Relaxed crystal structures

LuTaO4 (C2/c), relaxed in HSE06:
{"group": "C2/c", "cell": {"a": 6.913, "b": 10.854, "c": 5.022, "beta": 130.8}, "sites": [["Lu", "4e", 0, 0.1322, 0.25], ["Ta", "4e", 0, 0.6017, 0.25], ["O", "8f", 0.1596, 0.2898, 0.6603], ["O", "8f", 0.2443, 0.4685, 0.2179]]}

LuTiTaO6 (P21/c), relaxed in HSE06:
{"group": "P2_1/c", "cell": {"a": 5.139, "b": 14.519, "c": 5.555, "beta": 89.71}, "sites": [["Lu", "4e", 0.7547, -0.0004, 0.2262], ["Ta", "4e", 0.3156, 0.1683, 0.3243], ["Ti", "4e", 0.8104, 0.164, 0.6882], ["O", "4e", 0.4164, 0.0834, 0.0958], ["O", "4e", 0.9167, 0.0858, 0.908], ["O", "4e", 0.0208, 0.0928, 0.4365], ["O", "4e", 0.5218, 0.0935, 0.5744], ["O", "4e", 0.1418, 0.2604, 0.1342], ["O", "4e", 0.6381, 0.258, 0.8651]]}

Ca2LuTaN4 (P2/c), relaxed in HSE06:
{"group": "P2/c", "cell": {"a": 5.886, "b": 6.609, "c": 5.687, "beta": 108.82}, "sites": [["Ta", "2e", 0, 0.1385, 0.25], ["Lu", "2e", 0, 0.6327, 0.25], ["Ca", "2f", 0.5, 0.3723, 0.25], ["Ca", "2f", 0.5, 0.8819, 0.25], ["N", "4g", 0.2089, 0.1169, 0.004], ["N", "4g", 0.2179, 0.6485, 0.9718]]}

Pb2LuTaO6 (R3), relaxed in HSE06:
{"group": "R3", "cell": {"a": 5.871, "c": 14.543}, "sites": [["Lu", "3a", 0, 0, 0.012], ["Ta", "3a", 0, 0, 0.5094], ["Pb", "3a", 0, 0, 0.2884], ["Pb", "3a", 0, 0, 0.7825], ["O", "9b", 0.1339, 0.3673, 0.0825], ["O", "9b", 0.6709, 0.8714, 0.5749]]}

LiLuTaN3 (C2), relaxed in HSE06:
{"group": "C2", "cell": {"a": 5.478, "b": 9.58, "c": 5.564, "beta": 108.43}, "sites": [["Lu", "2a", 0, 0.49, 0], ["Ta", "2a", 0, 0.1529, 0], ["Ta", "2a", 0, 0.8213, 0], ["Lu", "2b", 0, 0.3161, 0.5], ["Li", "2b", 0, -0.019, 0.5], ["Li", "2b", 0, 0.6624, 0.5], ["N", "4c", 0.2176, -0.0266, 0.221], ["N", "4c", 0.2408, 0.3009, 0.2218], ["N", "4c", 0.2536, 0.6612, 0.217]]}

Sr2LuTaN4 (P2/c), relaxed in HSE06:
{"group": "P2/c", "cell": {"a": 6.176, "b": 6.773, "c": 5.812, "beta": 107.99}, "sites": [["Ta", "2e", 0, 0.1482, 0.25], ["Lu", "2e", 0, 0.6389, 0.25], ["Sr", "2f", 0.5, 0.378, 0.25], ["Sr", "2f", 0.5, 0.8857, 0.25], ["N", "4g", 0.1981, 0.1225, 0.0051], ["N", "4g", 0.2034, 0.6503, 0.9667]]}

CaLuTaN3 (C2/m), relaxed in HSE06:
{"group": "C2/m", "cell": {"a": 5.628, "b": 9.673, "c": 5.756, "beta": 108.87}, "sites": [["Lu", "2a", 0, 0, 0], ["Ta", "4g", 0, 0.3332, 0], ["Lu", "2d", 0, 0.5, 0.5], ["Ca", "4h", 0, 0.1645, 0.5], ["N", "4i", 0.7164, 0, 0.2203], ["N", "8j", 0.254, 0.1716, 0.2202]]}

Ba2LuTaS6 (P21/c), relaxed in HSE06:
{"group": "P2_1/n", "cell": {"a": 6.998, "b": 7.116, "c": 9.976, "beta": 89.73}, "sites": [["Ba", "4e", 0.9883, 0.0511, 0.2498], ["Lu", "2b", 0.5, 0, 0], ["Ta", "2c", 0.5, 0, 0.5], ["S", "4e", 0.0647, 0.4935, 0.2393], ["S", "4e", 0.7213, 0.2993, 0.0343], ["S", "4e", 0.1994, 0.2203, 0.9662]]}

Sr2LuTaS6 (P21/c), relaxed in HSE06:
{"group": "P2_1/c", "cell": {"a": 7.718, "b": 14.047, "c": 8.458, "beta": 90.19}, "sites": [["Ta", "4e", 0.1235, 0.0526, 0.1809], ["Lu", "4e", 0.6257, 0.0597, 0.1656], ["Sr", "4e", 0.1299, 0.8164, 0.4314], ["Sr", "4e", 0.624, 0.8168, 0.426], ["S", "4e", 0.1213, 0.2062, 0.2907], ["S", "4e", 0.6224, 0.2216, 0.3046], ["S", "4e", 0.356, 0.9852, 0.3363], ["S", "4e", 0.8948, 0.986, 0.3347], ["S", "4e", 0.1032, 0.8975, 0.0171], ["S", "4e", 0.6496, 0.8943, 0.0125]]}

Ca2Lu2TaN5 (C2), relaxed in r2SCAN:
{"group": "I2", "cell": {"a": 7.525, "b": 4.853, "c": 7.297, "beta": 90.77}, "sites": [["Ta", "2a", 0, 0.06, 0], ["N", "2a", 0, 0.4544, 0], ["Lu", "4c", 0.1983, 0.0226, 0.3995], ["Ca", "4c", 0.3962, 0.0206, 0.8022], ["N", "4c", 0.264, 0.0026, 0.0965], ["N", "4c", 0.9194, 0.0153, 0.2846]]}

SrPbLuTaO6 (P21), relaxed in r2SCAN:
{"group": "P2_1", "cell": {"a": 5.852, "b": 5.84, "c": 8.223, "beta": 89.3}, "sites": [["Pb", "2a", 0.7303, 0.06, -0.0044], ["Sr", "2a", 0.751, 1.0433, 0.5004], ["Lu", "2a", 0.2444, 0.0222, 0.7515], ["Ta", "2a", 0.2467, 0.0167, 0.2586], ["O", "2a", 0.7953, 0.4812, 0.9833], ["O", "2a", 0.6771, 0.493, 0.5098], ["O", "2a", 0.5473, 0.2298, 0.7725], ["O", "2a", -0.0405, 0.7719, 0.7084], ["O", "2a", 1.0081, 0.2958, 0.7002], ["O", "2a", 0.476, 0.7116, 0.7756]]}

CaPbLuTaO6 (P21), relaxed in r2SCAN:
{"group": "P2_1", "cell": {"a": 5.7, "b": 5.79, "c": 8.131, "beta": 89.64}, "sites": [["Pb", "2a", 0.7362, 0.055, 0.9992], ["Ca", "2a", 0.7539, 0.1131, 0.5002], ["Lu", "2a", 0.247, 0.0686, 0.7479], ["Ta", "2a", 0.2481, 0.0642, 0.2619], ["O", "2a", 0.8159, 0.5607, 0.9814], ["O", "2a", 0.6484, 0.5228, 0.509], ["O", "2a", 0.5669, 0.2669, 0.7803], ["O", "2a", 0.9414, 0.8389, 0.6909], ["O", "2a", 0.0282, 0.3654, 0.6867], ["O", "2a", 0.46, 0.748, 0.7784]]}

SrPbLuTaO6 (P21), relaxed in HSE06:
{"group": "P2_1", "cell": {"a": 5.857, "b": 5.86, "c": 8.231, "beta": 89.01}, "sites": [["Pb", "2a", 0.7226, 0.063, 0.9943], ["Sr", "2a", 0.7501, 0.0409, 0.5003], ["Lu", "2a", 0.2423, 0.0185, 0.7509], ["Ta", "2a", 0.2472, 0.0128, 0.2594], ["O", "2a", 0.7856, 0.4757, 0.9824], ["O", "2a", 0.6766, 0.4879, 0.5103], ["O", "2a", 0.5456, 0.2259, 0.7713], ["O", "2a", 0.9578, 0.7663, 0.708], ["O", "2a", 0.0056, 0.2922, 0.7002], ["O", "2a", 0.4755, 0.7069, 0.7744]]}

LuTiTaO6 (Pna21), relaxed in HSE06:
{"group": "Pna2_1", "cell": {"a": 10.958, "b": 5.123, "c": 7.324}, "sites": [["Lu", "4a", 0.4549, 0.0438, 0.25], ["Ta", "4a", 0.3551, 0.5406, 0.5086], ["Ti", "4a", 0.3601, 0.5377, 0.9926], ["O", "4a", 0.288, 0.8855, 0.4336], ["O", "4a", 0.2942, 0.8809, 0.0698], ["O", "4a", 0.5241, 0.7391, 0.4574], ["O", "4a", 0.5274, 0.7431, 0.0455], ["O", "4a", 0.6151, 0.319, 0.2537], ["O", "4a", 0.3571, 0.4334, 0.2495]]}

LuTiTaO6 (Pnc2), relaxed in HSE06:
{"group": "Pnc2", "cell": {"a": 5.138, "b": 14.523, "c": 5.556}, "sites": [["Lu", "2b", 0.5, 0, 0.2262], ["Lu", "2a", 0, 0, 0.7734], ["Ta", "4c", 0.0646, 0.1684, 0.323], ["Ti", "4c", 0.5614, 0.1639, 0.6872], ["O", "4c", 0.1663, 0.0836, 0.094], ["O", "4c", 0.6669, 0.0857, 0.9063], ["O", "4c", 0.7709, 0.0923, 0.4344], ["O", "4c", 0.272, 0.0938, 0.5723], ["O", "4c", 0.8915, 0.2605, 0.1314], ["O", "4c", 0.3872, 0.2579, 0.8623]]}
